Relaxed structures from a DFT study of C at the coincidence interface of Ir(111) with N-terminated TiN(111)

They can include metastable forms and reference structures, such as a clean host or a free molecule. Learned potentials proposed many of the starting structures, and made any amorphous part.

A periodic cell (CIr92N52Ti39), relaxed in r2SCAN with the first 42 atoms held:
184
Lattice="10.8748 0 0 -5.4374 9.4178 0 0.0246 1.0838 21.7513" pbc="T T T"
Ti 7.55 0.943 17.796
Ti -0.409 1.743 17.827
Ti 2.505 2.425 17.762
Ti 5.468 3.04 17.786
Ti 0.479 4.67 17.812
Ti 3.389 5.272 17.8
Ti 1.255 7.512 17.805
Ti 4.16 8.182 17.803
Ti -3.866 8.955 17.81
Ti -0.899 9.644 17.826
Ti 8.428 3.881 17.874
Ti 6.262 5.952 17.871
Ti -1.74 6.808 17.893
N 5.825 1.366 18.747
N 0.884 2.955 18.691
N 3.794 3.553 18.684
N -2.586 10.158 18.69
N 8.801 2.199 18.814
N 6.695 4.219 18.769
N -1.159 5.136 18.775
N 1.765 5.807 18.752
N 4.616 6.474 18.802
N -3.465 7.292 18.777
N -0.461 7.974 18.8
N 5.375 9.483 18.754
N 2.506 8.688 18.97
Ir 9.23 3.09 20.644
Ir 5.172 5.687 20.643
Ir -1.414 7.909 20.645
Ir 1.109 3.146 20.675
Ir 3.842 3.274 20.67
Ir 6.533 3.368 20.664
Ir -0.319 5.431 20.665
Ir 2.393 5.567 20.666
Ir 1.184 7.924 20.712
Ir 3.858 7.929 20.713
Ir 6.763 7.881 20.669
Ir 2.51 10.25 20.707
Ir 5.287 10.157 20.667
Ir -2.848 10.258 20.674
Ir -0.138 10.369 20.663
Ir 7.953 5.562 20.823
Ir -0.222 1.304 1.116
Ir 2.502 1.333 1.105
Ir 7.901 1.315 1.111
Ir 5.196 1.363 1.111
Ir 1.118 3.654 1.117
Ir 3.834 3.699 1.116
Ir -0.19 6.019 1.114
Ir 2.495 6.021 1.141
Ir 5.229 6.069 1.106
Ir -4.25 8.393 1.112
Ir -1.548 8.408 1.117
Ir 1.135 8.4 1.141
Ir 3.877 8.387 1.136
Ir -1.588 3.637 1.154
Ir 6.536 3.711 1.151
Ir -2.884 6.057 1.158
Ir 1.145 0.544 3.332
Ir 6.582 0.538 3.319
Ir 9.302 0.535 3.327
Ir -0.214 2.889 3.347
Ir 2.501 2.896 3.342
Ir 5.226 2.889 3.35
Ir 1.157 5.25 3.337
Ir 6.591 5.246 3.341
Ir 3.877 5.261 3.342
Ir 2.516 7.604 3.329
Ir 5.237 7.607 3.322
Ir 3.855 0.547 3.355
Ir 7.936 2.884 3.351
Ir -1.571 5.251 3.371
Ir -2.931 7.604 3.356
Ir -0.2 7.61 3.352
Ir 1.164 2.11 5.571
Ir 3.866 2.095 5.581
Ir 6.583 2.097 5.56
Ir 9.315 2.102 5.56
Ir 5.235 4.448 5.558
Ir 7.961 4.449 5.572
Ir -0.189 4.463 5.557
Ir 2.522 4.465 5.556
Ir -1.558 6.822 5.56
Ir 1.164 6.823 5.565
Ir 3.884 6.81 5.57
Ir 6.598 6.807 5.56
Ir -2.93 9.179 5.58
Ir -0.214 9.173 5.564
Ir 2.516 9.168 5.566
Ir 5.231 9.171 5.565
Ir -0.208 1.334 7.761
Ir 5.229 1.325 7.785
Ir 7.962 1.296 7.777
Ir 6.603 3.627 7.796
Ir -1.528 3.651 7.769
Ir 1.223 3.714 7.79
Ir 3.922 3.652 7.759
Ir 5.252 5.949 7.776
Ir -2.896 5.996 7.767
Ir -0.178 6.051 7.775
Ir 2.562 6.06 7.783
Ir -4.293 8.36 7.783
Ir -1.607 8.403 7.807
Ir 1.131 8.423 7.791
Ir 3.899 8.386 7.788
Ir 2.544 1.327 7.86
Ir 6.484 0.675 9.928
Ir 8.168 2.709 9.943
Ir -0.013 2.925 9.949
Ir 2.711 3.106 9.949
Ir 6.717 5.049 9.923
Ir -1.487 5.206 9.931
Ir 1.248 5.407 9.94
Ir -3.021 7.491 9.922
Ir -0.279 7.689 9.915
Ir 2.513 7.824 9.932
Ir 5.095 7.286 9.95
Ir -4.631 9.778 9.962
C 2.446 1.219 10.625
N 2.975 0.768 11.724
N 5.83 1.414 11.691
N 3.707 3.58 11.705
N 2.538 8.675 11.743
N 8.735 2.167 11.783
N 0.723 2.899 11.839
N 6.642 4.41 11.801
N 4.599 6.56 11.752
N 5.398 9.451 11.795
N -1.319 5.1 11.91
N 1.622 5.767 11.855
N -3.333 7.3 11.874
N -0.442 7.959 11.863
Ti 4.923 4.845 12.639
Ti 7.072 2.7 12.683
Ti 2.062 4.054 12.689
Ti 2.9 6.999 12.744
Ti 0.857 9.174 12.715
Ti 1.138 1.208 12.843
Ti 4.295 1.959 12.767
Ti -0.921 3.381 12.789
Ti 7.881 5.603 12.801
Ti -0.03 6.261 12.798
Ti 5.825 7.765 12.752
Ti -2.072 8.448 12.814
Ti 3.729 9.907 12.791
N 5.436 3.147 14.043
N 7.503 0.955 14.063
N -0.458 1.706 14.088
N 2.48 2.418 14.071
N 8.329 3.87 14.109
N 0.388 4.606 14.124
N 3.344 5.31 14.054
N 6.252 6.057 14.105
N -1.7 6.777 14.132
N 1.245 7.495 14.093
N 4.168 8.21 14.076
N -3.785 8.952 14.103
N -0.855 9.677 14.07
Ti 3.755 3.631 15.237
Ti 5.857 1.404 15.26
Ti 8.749 2.161 15.291
Ti 0.799 2.932 15.272
Ti 6.65 4.317 15.275
Ti -1.295 5.106 15.329
Ti 1.693 5.81 15.282
Ti 4.607 6.544 15.281
Ti -3.378 7.279 15.322
Ti -0.409 7.976 15.307
Ti 2.505 8.68 15.291
Ti 5.393 9.44 15.291
Ti -2.529 10.16 15.266
N 4.174 1.924 16.434
N 2.098 4.119 16.444
N 1.233 1.223 16.451
N 7.104 2.638 16.482
N -0.857 3.398 16.482
N 5.015 4.825 16.464
N 7.931 5.56 16.522
N 0.004 6.296 16.493
N 2.923 7.008 16.496
N 5.821 7.733 16.498
N -2.111 8.46 16.481
N 0.838 9.171 16.503
N 3.742 9.902 16.506

A slab (CIr93N52Ti39), relaxed in r2SCAN with the first 42 atoms held:
185
Lattice="10.8748 0 0 -5.4374 9.4178 0 0 0 32.82" pbc="T T F"
Ti 7.55 0.943 12.436
Ti 2.505 2.425 12.401
Ti 5.468 3.04 12.425
Ti 3.389 5.272 12.439
Ti 1.255 7.512 12.445
Ti 4.16 8.182 12.442
Ti -3.866 8.955 12.449
Ti 4.538 0.226 12.466
Ti -0.409 1.743 12.467
Ti 8.428 3.881 12.514
Ti 0.479 4.67 12.451
Ti 6.262 5.952 12.511
Ti -1.74 6.808 12.533
N 2.851 0.74 13.329
N 0.884 2.955 13.33
N 3.794 3.553 13.324
N 10.812 0.065 13.394
N 5.825 1.366 13.387
N 6.695 4.219 13.409
N -1.159 5.136 13.415
N 1.765 5.807 13.392
N 4.616 6.474 13.442
N -3.465 7.292 13.416
N -0.461 7.974 13.44
N 8.801 2.199 13.454
N 2.506 8.688 13.609
Ir -0.15 0.739 15.307
Ir 2.589 0.84 15.314
Ir 7.947 0.832 15.347
Ir 5.299 0.951 15.302
Ir -1.645 3.09 15.284
Ir 1.109 3.146 15.314
Ir 3.842 3.274 15.309
Ir 6.533 3.368 15.304
Ir -0.319 5.431 15.304
Ir 2.393 5.567 15.305
Ir 5.172 5.687 15.282
Ir -4.112 7.881 15.308
Ir -1.414 7.909 15.284
Ir 1.184 7.924 15.351
Ir 3.858 7.929 15.352
Ir -2.922 5.562 15.462
N 2.925 0.716 6.504
N 5.857 1.442 6.51
N 8.781 2.174 6.516
N 0.831 2.898 6.504
N 3.768 3.619 6.501
N 6.696 4.344 6.516
N -1.258 5.071 6.519
N 1.671 5.795 6.51
N 4.605 6.518 6.514
N -3.348 7.238 6.519
N -0.422 7.961 6.517
N 2.509 8.69 6.512
N 5.434 9.414 6.512
Ti 1.253 1.207 7.239
Ti 4.18 1.926 7.235
Ti 2.092 4.101 7.236
Ti 5.021 4.828 7.249
Ti 2.931 7 7.25
Ti 9.198 0.483 7.252
Ti 7.104 2.654 7.256
Ti -0.841 3.379 7.256
Ti -2.929 5.551 7.268
Ti 0.001 6.269 7.261
Ti 5.859 7.729 7.259
Ti -2.091 8.445 7.256
Ti 0.834 9.168 7.251
N 4.594 0.233 8.787
N 7.529 0.962 8.792
N -0.42 1.693 8.787
N 2.508 2.411 8.778
N 5.444 3.137 8.788
N 8.366 3.868 8.808
N 0.41 4.591 8.793
N 3.35 5.306 8.783
N 6.28 6.03 8.807
N -1.681 6.755 8.812
N 1.252 7.483 8.793
N 4.181 8.206 8.792
N -3.767 8.924 8.794
Ti 10.839 0.027 9.908
Ti 2.919 0.706 9.874
Ti 5.848 1.399 9.902
Ti 8.75 2.167 9.926
Ti 0.819 2.911 9.877
Ti 3.782 3.62 9.865
Ti 6.695 4.334 9.918
Ti -1.253 5.077 9.928
Ti 1.712 5.805 9.904
Ti 4.616 6.545 9.922
Ti -3.357 7.244 9.926
Ti -0.401 7.939 9.931
Ti 2.51 8.686 9.914
N 9.194 0.479 11.139
N 1.239 1.211 11.084
N 4.182 1.914 11.078
N 7.115 2.635 11.124
N -0.839 3.384 11.119
N 2.102 4.109 11.08
N 5.027 4.821 11.108
N 0.013 6.288 11.13
N 2.932 7.006 11.136
N 5.836 7.729 11.127
N -2.101 8.446 11.119
N 0.84 9.166 11.138
N -2.93 5.551 11.16
Ir 1.195 0.068 17.503
Ir 3.901 0.08 17.515
Ir 6.591 0.083 17.529
Ir 9.325 0.065 17.527
Ir -0.204 2.396 17.505
Ir 2.515 2.422 17.496
Ir 7.919 2.411 17.496
Ir 5.213 2.456 17.504
Ir -1.57 4.729 17.542
Ir 1.138 4.749 17.508
Ir 3.85 4.791 17.509
Ir 6.553 4.807 17.539
Ir -0.174 7.115 17.514
Ir 2.507 7.115 17.536
Ir -2.875 7.15 17.545
Ir 5.238 7.164 17.501
Ir 1.156 1.636 19.725
Ir 3.874 1.646 19.743
Ir 6.592 1.649 19.718
Ir 9.309 1.634 19.723
Ir -0.214 3.982 19.728
Ir 2.513 3.985 19.736
Ir 5.238 3.996 19.745
Ir 7.947 3.989 19.734
Ir -1.57 6.343 19.747
Ir 1.159 6.338 19.736
Ir 6.59 6.347 19.731
Ir 3.877 6.351 19.734
Ir -2.919 8.694 19.739
Ir -0.19 8.711 19.739
Ir 2.521 8.707 19.723
Ir 5.24 8.702 19.714
Ir -0.188 5.557 21.943
Ir -4.278 7.921 21.948
Ir 1.166 7.907 21.944
Ir 5.245 0.847 21.96
Ir 7.952 0.849 21.962
Ir -0.211 0.855 21.951
Ir 2.512 0.862 21.963
Ir -1.567 3.209 21.964
Ir 1.166 3.206 21.957
Ir 3.873 3.201 21.97
Ir 6.577 3.214 21.96
Ir -2.918 5.563 21.964
Ir 2.52 5.565 21.972
Ir 5.233 5.568 21.972
Ir -1.562 7.911 21.974
Ir 3.88 7.908 21.954
Ir 1.13 0.071 24.143
Ir 3.894 0.069 24.14
Ir 1.167 4.785 24.147
Ir -2.926 7.132 24.136
Ir -0.191 7.141 24.135
Ir 6.614 0.077 24.162
Ir 9.31 0.077 24.179
Ir -0.241 2.407 24.191
Ir 2.537 2.43 24.162
Ir 7.946 2.428 24.156
Ir 5.247 2.458 24.207
Ir -1.576 4.758 24.154
Ir 3.883 4.78 24.2
Ir 6.554 4.765 24.203
Ir 2.55 7.114 24.185
Ir 5.209 7.093 24.196
Ir 1.157 1.61 26.297
Ir 3.805 1.598 26.313
Ir 2.398 3.915 26.29
Ir -0.194 4.051 26.301
Ir 1.132 6.341 26.297
Ir -1.534 6.361 26.329
Ir 6.69 6.474 26.299
Ir -2.919 8.725 26.324
Ir -0.185 8.691 26.33
Ir 2.555 8.663 26.286
Ir 5.185 8.703 26.288
Ir 6.51 1.575 26.389
Ir 7.961 4.105 26.388
C 7.212 2.851 27.486

A slab (CIr93N52Ti39), relaxed in r2SCAN with the first 42 atoms held:
185
Lattice="10.8748 0 0 -5.4374 9.4178 0 0 0 32.82" pbc="T T F"
Ti 7.55 0.943 12.436
Ti 2.505 2.425 12.401
Ti 5.468 3.04 12.425
Ti 3.389 5.272 12.439
Ti 1.255 7.512 12.445
Ti 4.16 8.182 12.442
Ti -3.866 8.955 12.449
Ti 4.538 0.226 12.466
Ti -0.409 1.743 12.467
Ti 8.428 3.881 12.514
Ti 0.479 4.67 12.451
Ti 6.262 5.952 12.511
Ti -1.74 6.808 12.533
N 2.851 0.74 13.329
N 0.884 2.955 13.33
N 3.794 3.553 13.324
N 10.812 0.065 13.394
N 5.825 1.366 13.387
N 6.695 4.219 13.409
N -1.159 5.136 13.415
N 1.765 5.807 13.392
N 4.616 6.474 13.442
N -3.465 7.292 13.416
N -0.461 7.974 13.44
N 8.801 2.199 13.454
N 2.506 8.688 13.609
Ir -0.15 0.739 15.307
Ir 2.589 0.84 15.314
Ir 7.947 0.832 15.347
Ir 5.299 0.951 15.302
Ir -1.645 3.09 15.284
Ir 1.109 3.146 15.314
Ir 3.842 3.274 15.309
Ir 6.533 3.368 15.304
Ir -0.319 5.431 15.304
Ir 2.393 5.567 15.305
Ir 5.172 5.687 15.282
Ir -4.112 7.881 15.308
Ir -1.414 7.909 15.284
Ir 1.184 7.924 15.351
Ir 3.858 7.929 15.352
Ir -2.922 5.562 15.462
C 1.242 7.473 6.218
N 1.577 6.136 6.41
N -0.082 7.857 6.405
N 2.232 8.426 6.389
N 10.848 0.001 6.482
N 2.946 0.692 6.471
N 5.839 1.466 6.539
N 8.768 2.119 6.486
N 0.849 2.932 6.472
N 3.718 3.666 6.472
N 6.694 4.348 6.484
N 4.634 6.53 6.543
N -3.286 7.261 6.489
N -1.269 5.049 6.552
Ti 1.26 1.214 7.22
Ti 4.135 1.973 7.24
Ti 2.069 4.143 7.227
Ti -2.052 8.454 7.249
Ti 9.21 0.479 7.285
Ti 7.11 2.684 7.271
Ti -0.854 3.321 7.257
Ti 5.038 4.817 7.265
Ti -2.957 5.548 7.283
Ti 5.924 7.758 7.262
Ti -0.151 6.133 7.531
Ti 3.126 6.96 7.505
Ti 0.792 9.362 7.509
N 4.587 0.22 8.73
N 7.536 0.946 8.738
N -0.432 1.686 8.697
N 2.508 2.418 8.699
N 0.424 4.587 8.744
N 3.33 5.314 8.727
N 4.176 8.223 8.738
N -3.757 8.922 8.716
N 5.431 3.164 8.759
N 8.35 3.844 8.781
N 6.306 6.029 8.78
N -1.67 6.77 8.758
N 1.249 7.487 8.9
Ti 2.942 0.74 9.854
Ti 5.845 1.425 9.944
Ti 8.717 2.14 9.915
Ti 0.775 2.903 9.862
Ti 3.775 3.661 9.867
Ti 6.692 4.332 9.925
Ti -3.318 7.223 9.921
Ti 5.421 9.396 9.894
Ti -1.268 5.056 9.971
Ti 1.704 5.829 9.965
Ti 4.63 6.542 9.953
Ti -0.386 7.946 9.99
Ti 2.494 8.675 9.976
N 9.202 0.48 11.13
N 1.238 1.212 11.061
N 4.162 1.922 11.077
N 7.119 2.646 11.134
N -0.837 3.368 11.12
N 2.097 4.101 11.07
N 5.032 4.814 11.115
N 0.002 6.277 11.149
N 5.851 7.742 11.13
N -2.105 8.453 11.11
N -2.937 5.548 11.168
N 2.945 7 11.156
N 0.835 9.181 11.161
Ir 1.195 0.067 17.503
Ir 3.901 0.079 17.518
Ir 6.592 0.082 17.527
Ir 9.326 0.064 17.527
Ir -0.204 2.393 17.506
Ir 2.516 2.42 17.494
Ir 7.92 2.41 17.497
Ir 5.213 2.455 17.503
Ir -1.57 4.728 17.541
Ir 1.135 4.746 17.504
Ir 3.848 4.79 17.509
Ir 6.552 4.805 17.536
Ir -2.876 7.149 17.546
Ir -0.175 7.114 17.514
Ir 2.507 7.117 17.531
Ir 5.238 7.162 17.499
Ir 1.156 1.637 19.725
Ir 3.873 1.645 19.742
Ir 6.592 1.645 19.716
Ir 9.309 1.633 19.723
Ir -0.21 3.986 19.728
Ir 2.51 3.987 19.735
Ir 5.235 3.996 19.745
Ir 7.949 3.988 19.731
Ir -1.568 6.343 19.748
Ir 1.158 6.338 19.734
Ir 6.588 6.345 19.731
Ir 3.872 6.35 19.734
Ir -2.92 8.693 19.741
Ir -0.189 8.707 19.742
Ir 2.519 8.698 19.721
Ir 5.239 8.7 19.714
Ir -4.277 7.92 21.948
Ir -0.209 0.852 21.95
Ir 2.512 0.86 21.963
Ir 5.243 0.851 21.958
Ir 7.955 0.852 21.954
Ir -1.569 3.202 21.957
Ir 1.163 3.204 21.955
Ir 3.874 3.2 21.972
Ir 6.581 3.211 21.953
Ir -0.2 5.548 21.962
Ir -2.922 5.56 21.961
Ir 2.514 5.568 21.967
Ir 5.236 5.562 21.971
Ir -1.564 7.91 21.976
Ir 1.165 7.919 21.963
Ir 3.878 7.908 21.953
Ir 1.133 0.065 24.147
Ir 3.891 0.069 24.145
Ir 1.175 4.784 24.148
Ir -2.926 7.13 24.139
Ir -0.192 7.14 24.143
Ir 6.608 0.077 24.161
Ir 9.313 0.072 24.175
Ir -0.237 2.404 24.189
Ir 2.531 2.43 24.16
Ir 7.952 2.42 24.179
Ir 5.229 2.466 24.198
Ir -1.579 4.757 24.152
Ir 3.879 4.78 24.199
Ir 6.541 4.772 24.197
Ir 2.55 7.107 24.193
Ir 5.206 7.092 24.191
Ir 1.175 1.6 26.299
Ir 3.845 1.604 26.306
Ir 6.618 1.667 26.287
Ir 2.386 3.916 26.294
Ir -0.227 4.027 26.299
Ir 7.924 3.958 26.289
Ir -1.549 6.345 26.325
Ir 1.113 6.336 26.303
Ir 6.707 6.416 26.292
Ir -2.915 8.71 26.327
Ir -0.167 8.719 26.328
Ir 2.555 8.705 26.286
Ir 5.192 8.694 26.289

A slab (CIr93N52Ti39), relaxed in r2SCAN with the first 42 atoms held:
185
Lattice="10.8748 0 0 -5.4374 9.4178 0 0 0 32.82" pbc="T T F"
Ti 7.55 0.943 12.436
Ti 2.505 2.425 12.401
Ti 5.468 3.04 12.425
Ti 3.389 5.272 12.439
Ti 1.255 7.512 12.445
Ti 4.16 8.182 12.442
Ti -3.866 8.955 12.449
Ti 4.538 0.226 12.466
Ti -0.409 1.743 12.467
Ti 8.428 3.881 12.514
Ti 0.479 4.67 12.451
Ti 6.262 5.952 12.511
Ti -1.74 6.808 12.533
N 2.851 0.74 13.329
N 0.884 2.955 13.33
N 3.794 3.553 13.324
N 10.812 0.065 13.394
N 5.825 1.366 13.387
N 6.695 4.219 13.409
N -1.159 5.136 13.415
N 1.765 5.807 13.392
N 4.616 6.474 13.442
N -3.465 7.292 13.416
N -0.461 7.974 13.44
N 8.801 2.199 13.454
N 2.506 8.688 13.609
Ir -0.15 0.739 15.307
Ir 2.589 0.84 15.314
Ir 7.947 0.832 15.347
Ir 5.299 0.951 15.302
Ir -1.645 3.09 15.284
Ir 1.109 3.146 15.314
Ir 3.842 3.274 15.309
Ir 6.533 3.368 15.304
Ir -0.319 5.431 15.304
Ir 2.393 5.567 15.305
Ir 5.172 5.687 15.282
Ir -4.112 7.881 15.308
Ir -1.414 7.909 15.284
Ir 1.184 7.924 15.351
Ir 3.858 7.929 15.352
Ir -2.922 5.562 15.462
N 2.925 0.715 6.504
N 5.857 1.442 6.509
N 8.78 2.174 6.516
N 0.831 2.898 6.504
N 3.767 3.619 6.501
N 6.696 4.344 6.516
N -1.258 5.071 6.519
N 1.671 5.795 6.51
N 4.605 6.517 6.514
N -3.348 7.238 6.519
N -0.422 7.961 6.517
N 2.508 8.69 6.511
N 5.434 9.413 6.511
Ti 1.253 1.207 7.239
Ti 4.18 1.926 7.235
Ti 2.092 4.101 7.236
Ti 5.021 4.828 7.249
Ti 2.931 7 7.25
Ti 9.198 0.482 7.252
Ti 7.103 2.654 7.256
Ti -0.842 3.379 7.256
Ti -2.929 5.551 7.268
Ti 0 6.269 7.261
Ti 5.859 7.729 7.259
Ti -2.092 8.445 7.256
Ti 0.834 9.168 7.251
N 4.594 0.233 8.787
N 7.529 0.961 8.792
N -0.42 1.693 8.787
N 2.508 2.41 8.778
N 5.444 3.137 8.788
N 8.366 3.868 8.808
N 0.41 4.591 8.793
N 3.35 5.306 8.782
N 6.28 6.03 8.807
N -1.682 6.755 8.812
N 1.252 7.483 8.793
N 4.181 8.206 8.791
N -3.767 8.923 8.794
Ti 10.839 0.026 9.909
Ti 2.919 0.706 9.874
Ti 5.848 1.399 9.902
Ti 8.75 2.167 9.926
Ti 0.819 2.91 9.877
Ti 3.782 3.62 9.865
Ti 6.695 4.334 9.919
Ti -1.253 5.077 9.928
Ti 1.711 5.804 9.904
Ti 4.616 6.544 9.922
Ti -3.357 7.244 9.926
Ti -0.401 7.939 9.932
Ti 2.511 8.686 9.913
N 9.194 0.479 11.139
N 1.239 1.211 11.084
N 4.182 1.914 11.078
N 7.115 2.635 11.124
N -0.839 3.384 11.118
N 2.102 4.109 11.08
N 5.026 4.821 11.108
N 0.012 6.288 11.13
N 2.931 7.006 11.136
N 5.836 7.729 11.127
N -2.102 8.445 11.119
N 0.84 9.166 11.138
N -2.93 5.551 11.16
Ir 1.195 0.066 17.504
Ir 3.901 0.079 17.518
Ir 6.59 0.081 17.53
Ir 9.323 0.063 17.529
Ir -0.204 2.393 17.504
Ir 2.517 2.421 17.494
Ir 7.919 2.41 17.499
Ir 5.212 2.458 17.502
Ir -1.57 4.728 17.541
Ir 1.136 4.745 17.504
Ir 3.848 4.792 17.507
Ir 6.552 4.808 17.538
Ir -2.875 7.149 17.547
Ir -0.174 7.113 17.515
Ir 2.508 7.115 17.532
Ir 5.238 7.162 17.503
Ir 1.156 1.637 19.723
Ir 3.871 1.647 19.741
Ir 9.308 1.635 19.721
Ir 6.588 1.652 19.711
Ir -0.21 3.984 19.726
Ir 2.512 3.988 19.735
Ir 5.236 4.003 19.743
Ir 7.949 3.992 19.733
Ir 1.157 6.334 19.733
Ir 3.882 6.348 19.74
Ir 6.596 6.348 19.734
Ir -2.921 8.694 19.744
Ir -0.195 8.705 19.744
Ir 2.514 8.697 19.721
Ir 5.241 8.7 19.715
Ir -1.569 6.34 19.752
Ir 7.947 0.843 21.943
Ir -0.21 0.853 21.947
Ir 3.873 7.912 21.948
Ir 2.513 0.865 21.961
Ir 5.238 0.853 21.951
Ir -1.571 3.202 21.959
Ir 1.166 3.206 21.952
Ir 3.879 3.207 21.966
Ir 6.579 3.212 21.952
Ir -0.197 5.549 21.965
Ir -2.919 5.559 21.975
Ir 2.519 5.568 21.961
Ir 5.237 5.572 21.986
Ir -4.281 7.923 21.96
Ir -1.564 7.909 21.978
Ir 1.159 7.912 21.956
Ir 3.888 0.067 24.14
Ir 6.589 0.056 24.14
Ir 9.294 0.079 24.146
Ir 7.929 2.395 24.143
Ir -2.926 7.125 24.14
Ir 1.13 0.075 24.152
Ir -0.233 2.408 24.168
Ir 2.543 2.438 24.15
Ir 5.241 2.475 24.199
Ir -1.579 4.747 24.164
Ir 1.179 4.781 24.152
Ir 3.893 4.785 24.199
Ir 6.565 4.788 24.205
Ir -0.212 7.117 24.162
Ir 2.544 7.102 24.186
Ir 5.193 7.108 24.221
Ir 1.19 1.642 26.295
Ir 3.884 1.632 26.302
Ir 6.609 1.584 26.272
Ir 2.469 3.943 26.283
Ir -0.129 3.964 26.311
Ir 1.117 6.327 26.305
Ir -0.182 8.688 26.329
Ir 2.547 8.705 26.28
Ir -2.889 8.807 26.317
Ir 5.108 8.846 26.305
Ir 8.195 3.618 26.413
Ir -1.532 6.34 26.416
Ir 6.601 6.653 26.351
C 7.684 5.277 27.034

A slab (CIr93N52Ti39), relaxed in r2SCAN with the first 42 atoms held:
185
Lattice="10.8748 0 0 -5.4374 9.4178 0 0 0 32.82" pbc="T T F"
Ti 7.55 0.943 12.436
Ti 2.505 2.425 12.401
Ti 5.468 3.04 12.425
Ti 3.389 5.272 12.439
Ti 1.255 7.512 12.445
Ti 4.16 8.182 12.442
Ti -3.866 8.955 12.449
Ti 4.538 0.226 12.466
Ti -0.409 1.743 12.467
Ti 8.428 3.881 12.514
Ti 0.479 4.67 12.451
Ti 6.262 5.952 12.511
Ti -1.74 6.808 12.533
N 2.851 0.74 13.329
N 0.884 2.955 13.33
N 3.794 3.553 13.324
N 10.812 0.065 13.394
N 5.825 1.366 13.387
N 6.695 4.219 13.409
N -1.159 5.136 13.415
N 1.765 5.807 13.392
N 4.616 6.474 13.442
N -3.465 7.292 13.416
N -0.461 7.974 13.44
N 8.801 2.199 13.454
N 2.506 8.688 13.609
Ir -0.15 0.739 15.307
Ir 2.589 0.84 15.314
Ir 7.947 0.832 15.347
Ir 5.299 0.951 15.302
Ir -1.645 3.09 15.284
Ir 1.109 3.146 15.314
Ir 3.842 3.274 15.309
Ir 6.533 3.368 15.304
Ir -0.319 5.431 15.304
Ir 2.393 5.567 15.305
Ir 5.172 5.687 15.282
Ir -4.112 7.881 15.308
Ir -1.414 7.909 15.284
Ir 1.184 7.924 15.351
Ir 3.858 7.929 15.352
Ir -2.922 5.562 15.462
C 3.78 3.647 5.058
N 3.768 3.62 6.253
N 0.004 0.013 6.503
N 2.943 0.73 6.524
N 5.835 1.439 6.527
N 8.766 2.175 6.508
N 0.838 2.923 6.524
N 6.677 4.356 6.536
N -1.26 5.071 6.504
N 1.673 5.776 6.526
N 4.621 6.505 6.533
N -3.346 7.244 6.504
N -0.419 7.961 6.5
N 2.518 8.68 6.502
Ti 9.198 0.485 7.252
Ti 1.253 1.217 7.258
Ti 7.097 2.654 7.271
Ti -0.872 3.379 7.265
Ti -2.912 5.564 7.272
Ti -0.017 6.28 7.264
Ti 2.938 7 7.265
Ti 5.875 7.759 7.265
Ti -2.087 8.427 7.264
Ti 0.851 9.144 7.259
Ti 4.218 1.776 7.391
Ti 1.945 4.148 7.391
Ti 5.133 4.944 7.414
N 4.592 0.239 8.743
N 2.526 2.428 8.75
N 7.531 0.963 8.781
N -0.418 1.691 8.776
N 5.423 3.142 8.759
N 8.373 3.861 8.794
N 0.423 4.592 8.75
N 3.356 5.286 8.752
N 6.275 6.026 8.762
N -1.68 6.756 8.782
N 1.258 7.493 8.779
N 4.178 8.207 8.781
N -3.778 8.925 8.781
Ti 10.832 0.015 9.905
Ti 2.893 0.696 9.912
Ti 5.867 1.413 9.936
Ti 8.761 2.162 9.924
Ti 0.821 2.888 9.915
Ti 3.78 3.614 9.865
Ti -1.225 5.076 9.925
Ti 1.72 5.83 9.934
Ti -3.375 7.218 9.929
Ti -0.414 7.967 9.927
Ti 2.509 8.694 9.912
Ti 6.716 4.309 9.956
Ti 4.593 6.543 9.953
N 9.194 0.478 11.139
N 1.236 1.208 11.09
N 4.179 1.91 11.081
N 7.123 2.633 11.13
N -0.837 3.387 11.12
N 2.101 4.11 11.083
N 5.031 4.822 11.111
N 0.01 6.288 11.124
N 2.928 7.012 11.146
N 5.837 7.73 11.13
N -2.1 8.443 11.115
N 0.84 9.164 11.141
N -2.927 5.554 11.155
Ir 1.195 0.067 17.503
Ir 3.901 0.079 17.517
Ir 6.59 0.082 17.528
Ir 9.327 0.064 17.526
Ir -0.204 2.393 17.505
Ir 2.517 2.421 17.496
Ir 7.92 2.409 17.497
Ir 5.213 2.456 17.502
Ir -1.571 4.727 17.541
Ir 1.135 4.745 17.504
Ir 3.849 4.79 17.509
Ir 6.553 4.806 17.538
Ir -2.876 7.148 17.546
Ir -0.175 7.114 17.513
Ir 2.507 7.118 17.531
Ir 5.238 7.162 17.5
Ir 1.156 1.637 19.725
Ir 3.873 1.646 19.742
Ir 6.591 1.645 19.716
Ir 9.309 1.633 19.722
Ir -0.21 3.986 19.728
Ir 2.51 3.987 19.735
Ir 5.235 3.996 19.744
Ir 7.948 3.989 19.732
Ir -1.567 6.343 19.749
Ir 1.159 6.338 19.734
Ir 6.588 6.345 19.733
Ir 3.871 6.35 19.734
Ir -2.92 8.693 19.741
Ir -0.189 8.707 19.742
Ir 2.519 8.699 19.721
Ir 5.239 8.7 19.714
Ir -0.209 0.852 21.95
Ir -4.277 7.921 21.948
Ir 2.512 0.86 21.963
Ir 5.243 0.852 21.958
Ir 7.955 0.852 21.954
Ir -1.569 3.202 21.957
Ir 1.163 3.204 21.956
Ir 3.874 3.2 21.972
Ir 6.58 3.211 21.953
Ir -0.2 5.549 21.963
Ir -2.922 5.56 21.962
Ir 2.514 5.568 21.967
Ir 5.236 5.563 21.972
Ir -1.563 7.91 21.976
Ir 1.165 7.919 21.963
Ir 3.878 7.908 21.953
Ir 1.133 0.065 24.147
Ir 3.891 0.069 24.145
Ir 1.175 4.784 24.147
Ir -2.926 7.13 24.139
Ir -0.191 7.14 24.143
Ir 6.608 0.077 24.161
Ir 9.313 0.072 24.175
Ir -0.237 2.404 24.189
Ir 2.531 2.43 24.16
Ir 7.952 2.42 24.18
Ir 5.229 2.465 24.197
Ir -1.579 4.757 24.153
Ir 3.88 4.781 24.199
Ir 6.541 4.772 24.198
Ir 2.55 7.107 24.193
Ir 5.207 7.092 24.191
Ir 1.175 1.6 26.3
Ir 3.845 1.604 26.306
Ir 6.618 1.668 26.286
Ir 2.386 3.916 26.294
Ir -0.226 4.028 26.3
Ir 7.924 3.958 26.29
Ir -1.549 6.345 26.325
Ir 1.113 6.337 26.303
Ir 6.707 6.416 26.292
Ir -2.915 8.71 26.327
Ir -0.167 8.719 26.328
Ir 2.555 8.706 26.285
Ir 5.191 8.694 26.289
